Relaxed structures: Fm-3m PbS(100) on Fm-3m CaS(100)

1 cell of PbS(100) on 1 of CaS(100), with [01-1] along [011]; the film is strained by −4.4% and −4.4% in the plane and +1.3% along its normal. The learned potential PET-MAD placed the film on the substrate, for up to three pairs of terminations. DFT then relaxed up to 6 Å on each side of the interface, with the rest of the substrate held and the rest of the film rigid, and the same atoms of each slab alone.

The interface (7 Ca, 8 Pb and 15 S atoms), relaxed in r2SCAN+rVV10:
30
Lattice="4.0193 0 0 0 4.0193 0 0 0 56" pbc="T T F"
S 2.013 2.008 7.448
Ca 0.003 4.017 7.529
Ca 2.012 2.009 10.288
S 0.001 4.019 10.323
Ca 0 0 13.146
S 2.01 2.01 13.146
S 0 0 15.988
Ca 2.01 2.01 15.988
Ca 0 0 18.83
S 2.01 2.01 18.83
S 4.016 0.001 21.66
Ca 2.006 2.011 21.666
Ca 4.014 0.002 24.516
S 2.004 2.012 24.493
S 4.011 0.003 27.346
Pb 2.001 2.013 27.455
Pb 4.005 0.005 30.465
S 1.996 2.015 30.483
S 4.006 0.006 33.442
Pb 1.997 2.016 33.442
Pb 4.006 0.006 36.452
S 1.997 2.016 36.452
S 4.006 0.006 39.462
Pb 1.997 2.016 39.462
Pb 4.006 0.006 42.472
S 1.997 2.016 42.472
Pb 2.002 2.016 45.579
S 4.013 0.006 45.689
S 2 2.016 48.383
Pb 4.009 0.002 48.537

The strained slab of Fm-3m PbS(100) alone (8 Pb and 8 S atoms), relaxed in r2SCAN+rVV10:
16
Lattice="4.0193 0 0 0 4.0193 0 0 0 34.56" pbc="T T F"
Pb 1.994 2.013 6.712
S 4.004 0.004 6.905
S 1.994 2.014 9.532
Pb 4.003 0.004 9.684
S 4 0.006 12.765
Pb 1.99 2.016 12.765
Pb 4 0.006 15.775
S 1.99 2.016 15.775
S 4 0.006 18.785
Pb 1.99 2.016 18.785
Pb 4 0.006 21.795
S 1.99 2.016 21.795
Pb 1.995 2.016 24.902
S 4.006 0.007 25.012
S 1.993 2.016 27.705
Pb 4.002 0.003 27.86
